Relaxed point defects in K2NiAs2 (Cmcm)

Each is one defect in a periodic cell, named by the atoms that it adds and removes. Nearby atoms may have rearranged, and its site needn't be the most stable one. Unless it was free, the lattice is the bulk crystal's, which may come from another functional.

One Ni vacancy (As24K24Ni11), relaxed in r2SCAN:
59
Lattice="0 0 11.4446 -9.9061 -6.9734 0 19.8121 0 0" pbc="T T T"
Ni 6.607 0 0
Ni 13.178 0 0
As 1.152 -1.008 1.112
K -0.028 -5.757 1.434
K 6.581 -5.784 1.412
K 9.872 -4.163 1.402
K -3.238 -4.047 1.423
K 3.225 -4.015 1.428
As 5.397 -1.407 1.434
As 7.813 -1.416 1.439
As 11.968 -1.435 1.416
As 14.383 -1.438 1.411
K -6.463 -5.618 1.454
As -1.148 -1.465 1.464
Ni 13.183 -0.011 2.839
Ni -9.876 -6.956 2.851
Ni -3.298 -6.967 2.866
As -2.083 -5.572 4.305
As 2.08 -5.566 4.272
As 4.499 -5.591 4.272
As 8.699 -5.609 4.327
As -4.498 -5.537 4.297
As 11.116 -5.517 4.268
K 0.019 -2.886 4.285
K 6.604 -2.919 4.283
K 13.211 -2.879 4.308
K 9.909 -1.266 4.289
K 16.515 -1.268 4.271
K 3.303 -1.183 4.257
Ni 0.091 0 5.722
Ni 6.597 0 5.722
Ni 13.186 0 5.722
K 3.305 -4.095 7.137
As -1.207 -1.364 7.118
As 5.408 -1.437 7.148
As 7.823 -1.401 7.139
K -6.603 -5.79 7.187
K 0.003 -5.707 7.156
K 6.609 -5.706 7.174
K -3.302 -4.055 7.161
K 9.925 -4.087 7.16
As 1.21 -1.457 7.177
As 11.986 -1.408 7.172
As 14.405 -1.382 7.172
Ni 3.277 -6.962 8.606
Ni 0.03 -0.017 8.594
Ni 6.608 -0.006 8.578
As -4.509 -5.566 10.011
As -2.093 -5.558 10.005
As 2.062 -5.538 10.028
As 4.477 -5.535 10.033
As 8.758 -5.509 9.981
K 13.131 -2.959 10.017
K 6.668 -2.926 10.022
K -0.034 -2.811 10.043
K 3.443 -1.355 9.99
K 9.878 -1.217 10.011
K 16.487 -1.189 10.033
As 11.058 -5.965 10.332
